Relaxed structures: amorphous SiO2/HfO2 with an oxide layer of 75% Nd and 25% Ta

Each slab has the added oxide between SiO2 below and HfO2 above. Learned potentials melted, quenched and relaxed it. DFT then relaxed only its middle, for up to 12 steps.

A slab (Hf24Nd6O110Si24Ta2), relaxed in r2SCAN:
166
Lattice="10.5 0 0 0 10.5 0 0 0 30" pbc="T T F"
O 3.506 0.895 5.437
O 6.03 0.002 5.564
O 0.724 1.404 5.587
O 8.492 1.073 5.665
O 3.828 8.836 5.876
Si 4.524 10.298 6.1
Si 2.151 1.126 6.32
Si 9.848 1.529 6.444
O 1.508 7.546 6.437
Si 7.138 0.727 6.51
O 4.62 3.964 6.549
O 7.426 4.479 6.493
O 1.972 4.996 6.646
O 9.909 5.659 6.727
O 9.697 3.078 6.851
Si 2.565 8.672 6.92
O 1.912 10.171 7.041
O 6.497 2.115 7.08
Si 0.924 6.165 7.111
O 2.488 2.455 7.215
Si 6.124 3.7 7.152
Si 3.104 3.962 7.216
Si 8.919 4.444 7.199
O 4.598 0.019 7.738
O 7.571 10.186 7.693
O 9.974 0.565 7.757
O 3.237 8.404 8.394
Si 8.942 10.105 8.575
O 6.092 4.233 8.695
O 3.309 4.565 8.681
O 0.801 6.593 8.68
O 8.658 4.427 8.817
O 9.435 8.549 8.81
Si 4.135 9.627 9.023
Si 10.362 7.494 9.619
Si 7.349 3.943 9.675
O 3.227 0.143 9.916
O 5.228 8.891 9.948
O 9.088 0.266 10.043
O 7.234 2.394 10.118
O 4.628 6.274 10.086
Si 3.509 5.065 10.229
O 9.336 6.497 10.363
O 0.76 8.258 10.731
Si 5.253 7.53 10.841
O 2.142 5.491 10.929
O 1.003 1.295 10.96
O 7.418 4.821 11.039
O 6.901 7.403 11.12
O 4.276 3.945 11.161
Si 2.526 0.675 11.274
Si 9.961 0.869 11.283
Si 8.075 6.253 11.367
Si 7.295 1.731 11.626
O 6.962 0.196 11.835
O 8.944 1.956 11.946
O 3.564 1.637 12.041
Si 0.892 8.973 12.208
O 2.208 9.905 12.24
O 4.511 7.724 12.264
O 10.071 10.018 12.259
Si 4.519 2.919 12.38
O 6.166 2.625 12.461
Nd 0.819 5.732 12.724
O 8.719 6.541 12.788
Nd 7.965 8.958 12.789
O 1.516 3.516 13.411
O 0.75 7.932 13.368
O 5.761 5.867 13.612
Si 4.425 6.716 13.583
O 3.108 5.776 13.658
O 4.274 3.391 13.927
O 0.066 1.367 14.508
O 7.866 1.782 14.558
Nd 6.795 4.161 14.671
Ta 2.519 4.055 14.766
O 4.3 7.778 14.831
O 9.253 3.921 14.888
O 7.574 9.057 14.929
Si 9.351 2.297 15.012
O 1.264 5.387 15.293
O 4.902 0.034 15.54
O 7.676 6.247 15.613
Si 7.631 7.808 15.987
Nd 1.14 0.711 16.332
O 2.296 2.856 16.303
Ta 4.382 8.986 16.262
Nd 7.001 0.778 16.369
Nd 9.86 5.652 16.479
O 6.121 2.988 16.562
O 9.416 1.945 16.656
O 9.103 8.026 16.698
O 2.521 9.126 16.692
O 6.194 8.189 16.773
O 8.256 4.545 18.169
O 4.629 9.749 18.22
O 4.089 1.832 18.309
O 0.588 4.317 18.277
O 0.582 7.034 18.27
O 0.804 1.776 18.362
O 4.099 4.405 18.373
O 4.087 7.286 18.356
O 0.549 9.644 18.369
O 7.687 9.728 18.419
O 7.559 1.933 18.489
Hf 5.725 3.019 18.541
Hf 9.433 2.895 18.6
Hf 2.444 3.05 18.602
O 7.663 7.13 18.618
Hf 2.219 8.216 18.613
Hf 9.373 8.29 18.768
Hf 5.965 8.215 18.891
Hf 4.181 0.431 19.883
Hf 0.629 5.583 19.919
Hf 7.743 5.563 19.903
Hf 4.098 5.722 19.89
Hf 0.699 0.423 19.962
Hf 7.632 0.489 19.99
O 5.825 1.542 20.14
O 9.454 1.511 20.105
O 2.331 6.755 20.099
O 2.453 1.543 20.158
O 6.063 4.227 20.207
O 5.839 6.709 20.224
O 9.484 6.759 20.2
O 2.46 9.469 20.222
O 2.376 4.226 20.319
O 9.452 4.178 20.389
O 5.947 9.514 20.439
O 9.423 9.513 20.416
O 0.688 0.109 22.039
O 4.183 0.107 22.043
O 7.687 0.108 22.044
O 0.689 5.358 22.035
O 4.175 5.358 22.035
O 7.679 5.357 22.031
O 0.689 2.831 22.237
O 4.186 2.831 22.235
O 7.691 2.832 22.233
O 0.682 8.083 22.23
O 4.182 8.082 22.236
O 7.684 8.082 22.227
Hf 2.437 3.949 22.523
Hf 5.936 3.948 22.517
Hf 9.44 3.946 22.52
Hf 2.432 9.199 22.523
Hf 5.934 9.199 22.527
Hf 9.434 9.199 22.523
Hf 0.689 1.36 23.627
Hf 4.188 1.362 23.626
Hf 7.689 1.365 23.626
Hf 0.682 6.613 23.62
Hf 4.18 6.61 23.62
Hf 7.681 6.612 23.616
O 2.435 0.068 23.998
O 5.937 0.069 24
O 9.442 0.069 23.996
O 5.94 2.511 24.046
O 2.433 5.319 23.997
O 5.929 5.318 23.986
O 9.433 5.321 23.987
O 2.429 7.762 24.05
O 5.934 7.759 24.048
O 9.43 7.761 24.047
O 2.439 2.511 24.053
O 9.438 2.512 24.053

A slab (Hf24Nd6O110Si24Ta2), relaxed in r2SCAN:
166
Lattice="10.5 0 0 0 10.5 0 0 0 29" pbc="T T F"
O 4.682 3.587 5.011
O 3.889 1.062 5.095
O 7.399 4.626 5.123
O 5.248 6.187 5.088
O 4.439 8.883 5.185
O 2.062 2.992 5.448
O 0.279 1.008 5.527
Si 5.783 4.693 5.506
Si 3.622 2.554 5.734
O 9.86 3.636 5.699
O 8.658 9.953 5.784
O 9.553 6.292 5.857
Si 5.192 7.603 5.883
Si 4.602 10.347 5.892
Si 0.587 2.57 6.019
Si 8.778 4.847 6.023
O 6.201 0.14 6.06
O 6.732 8.081 6.16
O 0.325 8.695 6.294
Si 10.162 10.208 6.325
Si 7.301 9.563 6.562
Si 10.303 7.266 6.948
O 5.727 4.439 7.099
O 4.367 7.405 7.253
O 3.867 2.398 7.354
O 4.069 10.345 7.437
O 0.714 2.523 7.635
O 8.222 4.952 7.57
O 1.017 6.368 7.564
O 10.142 0.188 7.879
O 9.318 7.638 8.193
O 7.586 9.566 8.165
Si 6.739 4.906 8.256
Si 4.22 1.172 8.379
Si 10.347 1.604 8.646
O 8.864 2.282 8.745
Si 4.479 6.776 8.727
O 5.833 1.092 8.867
O 6.006 6.203 8.889
O 3.19 5.831 8.98
Si 1.582 6.059 9.06
Si 8.731 8.863 9.209
O 6.792 3.842 9.445
O 3.338 1.108 9.723
O 0.871 4.739 9.687
O 4.414 8.041 9.735
Si 6.927 0.489 9.953
Si 8.053 2.989 9.963
O 1.179 7.322 10.015
O 0.507 1.443 10.068
O 8.492 10.277 10.075
O 9.127 8.001 10.59
O 9.001 4.018 10.73
O 7.355 1.817 10.837
O 6.192 9.823 10.783
Si 0.017 4.47 11.056
Si 4.945 8.804 11.052
Si 0.069 7.455 11.22
Si 3.516 0.852 11.364
O 3.745 9.736 11.602
Si 0.604 1.646 11.687
O 10.433 5.91 11.805
O 0.665 3.277 11.914
O 4.627 1.769 11.98
O 2.075 1.079 12.126
O 5.609 7.772 12.058
O 4.366 5.351 12.322
O 0.514 8.358 12.433
O 10.06 0.802 12.51
Nd 5.732 3.494 12.962
Si 5.285 6.47 13.036
Nd 8.39 9.55 12.988
O 6.751 5.802 13.285
O 7.923 2.791 13.491
Nd 2.088 6.894 13.72
O 4.416 7.102 14.24
Nd 1.182 0.079 14.461
O 6.664 9.681 14.489
O 8.886 8.091 14.675
O 0.649 5.594 14.784
O 2.337 8.697 14.843
O 9.22 0.179 14.932
Ta 8.768 2.205 14.998
O 0.334 2.267 14.99
O 5.291 4.189 15.024
Nd 8.132 5.978 15.084
Nd 4.598 8.938 15.691
O 2.971 0.684 15.773
O 9.143 3.918 15.813
Hf 0.758 4.06 15.966
O 7.319 1.701 16.061
O 6.604 7.348 16.096
Hf 7.921 9.388 16.076
O 2.861 3.787 16.228
Si 4.489 4.019 16.374
O 4.856 2.591 17.1
O 6.333 9.973 17.291
Hf 2.894 1.647 17.47
O 0.882 2.671 17.641
O 4.92 5.113 17.558
O 8.929 0.043 17.729
O 0.658 5.194 17.711
O 8.362 8.027 17.73
Hf 6.408 1.459 17.937
O 8.117 5.475 17.892
O 0.922 7.952 17.893
O 4.652 7.964 17.865
Hf 6.368 6.838 18.045
O 1.322 0.408 18.27
O 8.337 2.454 18.258
O 4.325 0.606 18.45
Hf 9.912 6.783 18.364
Ta 10.059 1.519 18.53
O 2.979 3.008 19.174
Hf 4.881 9.376 19.307
O 6.232 3.015 19.385
Hf 8.064 4.123 19.434
Hf 1.266 4.203 19.393
Hf 1.115 9.218 19.372
Hf 8.218 9.369 19.411
Hf 4.589 4.245 19.47
O 6.584 8.155 19.599
O 6.638 0.282 19.798
O 6.365 5.497 19.848
O 2.991 9.136 19.798
O 10.136 2.897 19.85
O 2.899 5.429 19.925
O 9.915 5.444 19.925
O 9.822 8.144 19.881
O 9.938 0.225 19.97
O 1.199 4.337 21.561
O 4.698 4.337 21.561
O 8.193 4.338 21.564
O 1.209 9.587 21.558
O 4.71 9.586 21.562
O 8.204 9.589 21.558
O 1.202 1.616 21.751
O 4.703 1.615 21.758
O 8.202 1.619 21.755
O 1.203 6.865 21.756
O 4.705 6.866 21.758
O 8.204 6.866 21.756
Hf 2.952 0.502 22.041
Hf 6.453 0.502 22.044
Hf 9.952 0.504 22.037
Hf 2.953 5.753 22.042
Hf 6.452 5.751 22.046
Hf 9.952 5.752 22.044
Hf 1.199 3.088 23.145
Hf 4.699 3.09 23.147
Hf 8.199 3.088 23.148
Hf 1.206 8.34 23.143
Hf 4.707 8.339 23.148
Hf 8.206 8.339 23.145
O 2.948 4.387 23.519
O 6.442 4.384 23.522
O 9.945 4.384 23.518
O 2.957 9.638 23.519
O 6.458 9.635 23.521
O 9.955 9.635 23.511
O 2.947 1.944 23.567
O 6.451 1.942 23.572
O 9.951 1.941 23.568
O 2.954 7.196 23.567
O 6.457 7.192 23.573
O 9.956 7.193 23.572

A slab (Hf24Nd6O110Si24Ta2), relaxed in r2SCAN:
166
Lattice="10.5 0 0 0 10.5 0 0 0 29" pbc="T T F"
O 6.337 0.711 5.127
O 6.951 3.549 5.057
O 4.456 2.57 5.428
O 8.089 6.135 5.383
O 9.718 8.455 5.44
Si 6.037 2.273 5.569
O 7.079 8.586 5.609
O 1.895 8.942 5.591
O 0.237 0.528 5.734
Si 7.242 4.876 6.03
Si 8.378 7.651 5.975
Si 0.393 9.435 6.033
Si 6.135 9.835 6.049
O 2.039 2.406 6.064
O 3.613 6.975 6.119
O 4.548 9.423 6.099
O 5.799 5.492 6.423
Si 3.227 8.515 6.446
Si 0.662 1.818 6.64
O 9.952 2.892 6.555
Si 3.451 2.865 6.684
O 3.433 4.455 6.966
Si 4.321 5.8 6.989
O 6.229 2.314 7.166
O 8.01 4.345 7.374
O 6.647 10.227 7.546
O 8.595 7.397 7.562
O 0.296 9.447 7.646
Si 8.977 3.139 7.838
O 2.76 8.645 8.02
O 3.767 2.085 8.101
Si 6.831 1.205 8.167
O 0.946 1.65 8.251
O 8.358 1.677 8.269
O 4.397 6.359 8.486
Si 1.286 8.733 8.708
O 0.512 7.299 8.884
Si 9.315 7.462 9.025
O 9.906 3.599 9.08
O 6.015 1.199 9.536
Si 4.379 1.428 9.46
Si 0.541 2.543 9.578
O 6.266 4.747 9.723
O 8.636 6.138 9.719
O 3.768 0.009 9.812
Si 4.957 5.767 9.881
O 8.759 8.695 9.899
O 1.454 9.484 10.126
O 1.794 3.358 10.2
Si 7.285 5.802 10.487
O 10.333 1.63 10.7
O 4.214 2.462 10.665
O 3.768 5.073 10.724
O 5.956 6.874 10.668
Si 2.867 9.724 10.936
Si 3.14 3.601 11.089
O 3.461 8.323 11.405
Nd 7.561 9.672 11.521
O 7.73 5.432 11.967
O 2.657 0.247 12.213
Si 9.728 1.286 12.151
O 8.097 1.666 12.211
O 9.682 10.183 12.397
O 5.277 10.399 12.546
O 3.003 3.244 12.634
O 5.771 2.537 13.08
O 10.262 4.999 13.052
O 7.05 8.081 13.068
Ta 4.257 1.302 13.216
Si 8.709 5.161 13.199
Nd 4.659 7.729 13.18
O 0.058 1.902 13.355
Si 7.311 2.338 13.53
O 8.027 3.798 13.824
O 4.349 5.611 13.948
Nd 1.011 10.262 14.066
Nd 1.266 3.672 14.205
O 2.46 1.552 14.454
O 8.352 6.187 14.453
Si 7.649 7.693 14.538
O 3.009 8.709 14.613
O 7.637 1.625 14.919
O 4.816 0.991 14.99
O 8.682 8.796 15.033
Si 4.283 5.13 15.469
O 6.343 7.518 15.506
O 3.213 3.889 15.702
O 0.009 0.293 16.04
Hf 3.439 1.754 16.236
Nd 8.309 4.154 16.195
O 0.026 3.522 16.257
O 5.635 4.62 16.261
O 3.953 6.611 16.27
O 1.225 7.407 16.338
Ta 2.86 8.317 16.441
Nd 8.234 10.475 16.426
O 2.676 10.362 16.645
Hf 5.855 7.133 17.47
O 4.632 2.237 17.813
O 7.461 2.639 17.79
O 7.098 8.722 17.839
Hf 0.791 0.227 17.855
O 2.018 2.071 17.868
O 9.819 5.458 17.866
O 7.255 5.551 17.904
O 4.233 8.402 17.986
Hf 0.5 3.642 18.236
O 1.867 5.326 18.163
O 1.719 8.831 18.228
Hf 5.733 3.893 18.324
Hf 0.682 6.972 18.29
O 9.615 9.63 18.287
O 10.006 1.738 18.482
O 4.77 5.761 18.639
Hf 8.458 5.604 19.547
Hf 8.198 8.893 19.498
Hf 3.327 1.914 19.55
Hf 8.351 2.169 19.551
O 9.612 7.305 19.575
O 4.332 0.225 19.656
O 9.528 3.849 19.713
Hf 3.151 5.293 19.709
Hf 3.198 9.165 19.656
O 4.325 3.637 19.833
O 1.818 0.248 19.908
O 7.583 0.293 19.957
O 1.822 3.628 19.995
O 7.009 3.809 19.988
O 2.152 7.156 19.987
O 7.062 7.185 20.002
O 0.081 1.982 21.603
O 5.33 1.982 21.61
O 0.081 5.483 21.605
O 5.331 5.482 21.61
O 0.082 8.981 21.605
O 5.332 8.981 21.61
O 2.609 1.977 21.805
O 7.857 1.977 21.805
O 2.609 5.477 21.803
O 7.858 5.478 21.805
O 2.61 8.977 21.802
O 7.859 8.976 21.806
Hf 1.497 0.227 22.089
Hf 6.746 0.226 22.094
Hf 1.496 3.727 22.088
Hf 6.745 3.727 22.094
Hf 1.496 7.227 22.088
Hf 6.745 7.227 22.094
Hf 4.082 1.976 23.195
Hf 9.334 1.976 23.189
Hf 4.081 5.476 23.194
Hf 9.333 5.477 23.19
Hf 4.081 8.975 23.193
Hf 9.334 8.975 23.192
O 0.129 0.231 23.562
O 2.937 0.227 23.616
O 5.377 0.229 23.566
O 8.189 0.226 23.617
O 0.129 3.728 23.56
O 2.936 3.728 23.616
O 5.377 3.729 23.568
O 8.188 3.727 23.616
O 0.129 7.23 23.562
O 2.936 7.227 23.615
O 5.377 7.23 23.568
O 8.188 7.226 23.619

A slab (Hf24Nd6O110Si24Ta2), relaxed in r2SCAN:
166
Lattice="10.5 0 0 0 10.5 0 0 0 30" pbc="T T F"
O 7.549 8.555 5.435
O 9.002 6.321 5.616
O 10.416 8.448 5.572
O 5.518 10.246 5.779
O 6.22 2.295 5.966
Si 8.935 7.883 5.976
O 3.552 1.296 6.076
O 8.865 1.651 6.16
O 2.024 6.709 6.229
O 2.268 9.375 6.188
O 0.997 1.225 6.305
O 8.237 4.099 6.426
O 0.493 4.634 6.375
Si 5.123 1.172 6.457
Si 1.264 8.144 6.475
Si 6.49 9.203 6.514
Si 9.44 5.14 6.644
Si 2.34 0.419 6.711
Si 7.66 2.62 6.678
Si 10.136 1.412 7.13
Si 1.809 5.321 7.095
O 3.163 4.462 7.397
O 5.609 8.139 7.369
O 8.773 8.165 7.585
O 7.305 10.165 7.562
O 9.89 0.076 8.008
O 0.75 8.021 8.024
O 5.156 1.197 8.095
O 9.471 5.821 8.122
O 10.246 2.674 8.158
O 2.434 0.303 8.32
O 7.465 2.416 8.283
Si 8.641 9.618 8.287
O 1.423 5.681 8.648
O 5.323 3.706 8.795
Si 4.047 4.688 8.789
O 4.529 6.225 8.801
Si 0.167 6.698 8.821
Si 5.025 7.752 8.845
Si 6.013 2.256 8.992
O 3.753 8.69 9.262
Si 2.915 10.004 9.627
Si 0.007 2.733 9.816
O 6.224 7.877 9.854
O 8.345 9.392 9.895
O 3.181 4.294 10.063
O 1.524 2.244 10.325
O 10.479 7.316 10.301
O 0.336 4.257 10.389
O 1.588 9.495 10.373
O 6.052 1.808 10.534
O 3.865 0.369 10.603
O 9.378 2.066 10.793
Si 1.879 3.793 10.847
Si 7.149 8.74 10.816
Si 1.041 8.213 11.168
Si 5.243 0.669 11.371
O 6.265 9.912 11.522
O 2.245 7.239 11.687
O 7.54 7.585 11.895
O 2.325 4.24 12.348
Si 9.438 2.042 12.453
O 0.401 8.884 12.48
O 4.785 1.212 12.845
O 0.113 5.968 12.796
O 9.371 0.504 12.968
O 0.234 2.838 13.004
O 8.306 2.967 13.224
Ta 1.979 6.121 13.223
Si 7.736 7.345 13.478
Si 10.002 9.619 13.55
Hf 9.811 4.509 13.825
O 8.685 8.659 13.772
O 3.75 5.897 13.973
O 8.167 5.853 13.99
O 4.461 9.306 14.039
Si 4.863 0.345 14.282
Nd 3.064 3.163 14.397
O 6.51 7.623 14.541
O 1.909 7.494 14.561
O 6.385 0.58 14.789
O 1.184 4.816 14.794
Hf 3.935 7.712 15.096
O 10.468 9.808 15.083
O 3.749 1.053 15.23
Nd 7.234 2.838 15.378
O 5.109 3.594 15.37
O 9.527 3.947 15.809
Nd 8.043 9.821 15.815
O 1.298 2.236 15.901
Hf 7.145 6.672 16.278
O 8.949 7.452 16.251
O 4.956 6.473 16.428
O 2.988 8.769 16.522
Ta 0.803 3.854 16.639
Nd 0.692 7.856 16.56
O 2.793 4.157 16.682
O 7.744 1.318 17.01
O 7.032 4.733 17.006
Nd 2.357 0.397 17.087
Hf 4.68 4.601 17.052
O 6.814 8.475 17.134
O 0.634 5.946 17.953
O 0.545 9.755 18.067
O 0.476 3.091 18.322
O 5.673 3.013 18.368
O 5.783 10.065 18.673
Hf 6.931 1.263 18.832
O 6.516 6.513 18.829
O 3.957 5.11 18.989
Hf 7.21 4.516 19.088
Hf 7.264 8.512 19.067
O 3.28 0.827 19.247
O 9.142 7.885 19.362
O 8.309 10.311 19.412
O 8.153 2.694 19.593
O 9.007 5.025 19.7
O 3.67 8.136 19.718
Hf 0.032 6.374 19.798
Hf 10.257 9.777 19.88
Nd 4.029 2.94 20.061
Hf 10.087 3.076 20.098
Hf 4.801 6.567 20.066
Hf 4.442 9.941 20.112
O 0.385 1.199 20.505
O 5.709 1.241 20.604
O 0.876 4.626 20.618
O 5.937 4.688 20.633
O 0.821 8.171 20.585
O 6.038 8.287 20.653
O 4.712 2.957 22.239
O 9.964 2.96 22.229
O 4.713 6.454 22.238
O 9.965 6.452 22.229
O 4.717 9.953 22.237
O 9.968 9.952 22.229
O 1.992 2.948 22.431
O 7.239 2.952 22.434
O 1.992 6.448 22.433
O 7.241 6.451 22.434
O 1.994 9.949 22.428
O 7.242 9.951 22.43
Hf 0.882 1.197 22.713
Hf 6.129 1.201 22.722
Hf 0.878 4.699 22.716
Hf 6.127 4.702 22.724
Hf 0.881 8.197 22.713
Hf 6.13 8.202 22.722
Hf 3.462 2.947 23.823
Hf 8.717 2.951 23.816
Hf 3.464 6.447 23.823
Hf 8.718 6.449 23.817
Hf 3.464 9.947 23.82
Hf 8.718 9.95 23.814
O 2.317 1.196 24.244
O 4.76 1.201 24.194
O 7.572 1.2 24.244
O 10.012 1.203 24.183
O 2.317 4.696 24.246
O 4.757 4.702 24.197
O 7.57 4.701 24.247
O 10.01 4.704 24.19
O 2.317 8.199 24.244
O 4.76 8.2 24.194
O 7.571 8.203 24.245
O 10.012 8.2 24.185

A slab (Hf24Nd6O110Si24Ta2), relaxed in r2SCAN:
166
Lattice="10.5 0 0 0 10.5 0 0 0 29" pbc="T T F"
O 5.884 4.93 5.014
O 6.747 2.186 5.101
O 7.482 9.965 5.167
O 4.007 6.961 5.299
O 6.456 7.503 5.312
O 4.28 2.982 5.463
O 2.08 8.963 5.507
O 2.395 1.121 5.582
O 1.597 6.34 5.636
Si 5.82 3.424 5.67
O 1.711 3.65 5.667
Si 5.43 6.338 5.742
Si 7.099 0.85 5.967
Si 2.645 7.499 5.988
O 8.898 7.745 6.025
Si 7.484 8.54 5.978
Si 2.865 2.581 6.103
O 9.919 5.189 6.086
Si 1.023 4.974 6.278
Si 1.762 10.338 6.337
O 0.201 0.15 6.667
O 5.765 0.5 6.867
Si 9.241 6.435 6.915
O 8.332 1.097 6.987
O 6.34 3.605 7.211
O 5.428 6.012 7.357
O 7.07 8.876 7.526
O 7.943 5.783 7.607
O 2.886 7.628 7.593
O 3.097 2.569 7.703
Si 9.657 0.679 7.797
O 2.472 10.2 7.781
O 1.308 4.886 7.88
Si 6.574 5.019 7.994
O 10.321 6.966 8.037
Si 6.027 9.979 8.117
Si 3.154 8.936 8.515
O 10.076 2.051 8.591
O 4.735 9.194 8.645
Si 0.319 5.638 8.914
O 9.51 10.076 8.991
Si 3.422 2.487 9.285
O 9.646 4.571 9.261
O 6.598 0.316 9.362
O 5.022 2.426 9.533
O 7.696 2.733 9.509
O 6.397 5.096 9.572
Si 9.316 3.013 9.665
Si 6.456 1.815 9.995
O 2.802 1.177 10.06
O 2.775 3.718 10.112
O 2.665 8.916 10.057
O 1.195 5.964 10.217
Si 9.726 9.869 10.61
Si 2.293 10.321 10.829
Si 2.074 4.883 11.034
O 0.711 10.487 10.995
Si 6.669 5.563 11.094
O 9.601 8.36 11.089
O 9.74 2.736 11.154
O 6.301 7.124 11.413
O 8.723 0.269 11.503
O 6.479 1.607 11.605
O 8.15 5.394 11.689
O 3.321 5.729 11.65
O 5.695 4.559 11.946
O 1.27 4.158 12.196
O 3.067 10.312 12.243
Nd 4.746 8.567 12.437
Si 7.468 0.608 12.467
Si 4.382 5.085 12.707
Nd 8.357 7.519 12.737
O 6.71 9.677 12.694
Nd 2.218 2.162 12.873
Nd 9.375 3.723 13.016
O 3.794 3.824 13.546
O 4.74 6.418 13.547
O 8.004 1.514 13.748
O 9.51 5.82 13.94
O 0.514 2.494 14.214
O 4.353 8.472 14.793
O 7.061 7.177 14.973
O 2.991 1.694 15.109
O 5.869 2.047 15.349
O 7.317 9.913 15.292
O 0.773 10.321 15.33
Ta 5.282 6.861 15.446
O 9.786 8.067 15.351
Hf 4.377 3.156 15.511
O 5.091 5.045 15.729
Hf 7.597 1.25 15.81
Ta 9.71 5.969 15.786
Hf 0.867 1.788 16.017
O 1.017 5.787 16.065
Si 0.108 9.147 16.245
Nd 3.301 9.916 16.227
O 9.128 4.317 16.293
O 9.44 1.689 16.544
Hf 7.603 8.527 16.636
O 5.755 7.611 17.175
O 1.368 8.785 17.23
O 9.361 9.557 17.228
O 1.293 3.317 17.433
O 4.111 3.292 17.434
O 3.237 6.627 17.448
O 8.662 6.852 17.372
O 2.114 0.883 17.521
O 7.152 2.847 17.658
O 7.058 10.204 17.838
Hf 1.75 5.292 17.926
O 4.452 9.479 18.357
Nd 9.314 3.158 18.459
Hf 2.848 2.487 18.765
O 10.48 5.39 18.769
Hf 4.388 7.229 18.833
O 5.203 5.438 19.029
O 10.368 0.729 19.138
Hf 6.052 3.646 19.053
Hf 1.421 9.817 19.164
Hf 8.83 10.029 19.196
O 4.904 1.858 19.286
Hf 5.733 0.102 19.355
Hf 9.127 6.724 19.353
O 2.544 4.383 19.534
O 10.241 8.444 19.474
O 7.877 4.719 19.652
O 2.663 8.172 19.727
O 7.682 8.254 19.667
O 7.619 1.096 19.801
O 2.523 0.894 19.863
O 1.048 2.966 21.368
O 6.299 2.966 21.362
O 1.05 6.465 21.357
O 6.301 6.466 21.355
O 1.052 9.979 21.358
O 6.303 9.976 21.36
O 3.572 6.463 21.546
O 3.576 9.969 21.548
O 3.573 2.965 21.562
O 8.824 2.969 21.565
O 8.824 6.471 21.553
O 8.826 9.973 21.556
Hf 2.457 1.216 21.848
Hf 7.708 1.22 21.849
Hf 2.456 4.713 21.847
Hf 7.708 4.719 21.844
Hf 2.461 8.217 21.835
Hf 7.711 8.221 21.843
Hf 5.044 2.964 22.944
Hf 5.041 6.463 22.934
Hf 10.293 6.469 22.94
Hf 5.042 9.966 22.939
Hf 10.296 9.97 22.942
Hf 10.292 2.968 22.951
O 1.084 1.216 23.321
O 6.332 1.218 23.319
O 1.083 4.721 23.318
O 6.332 4.718 23.311
O 1.084 8.221 23.302
O 6.332 8.217 23.306
O 3.893 1.212 23.373
O 9.145 1.219 23.378
O 3.894 4.719 23.37
O 9.143 4.724 23.372
O 3.894 8.214 23.36
O 9.145 8.22 23.371
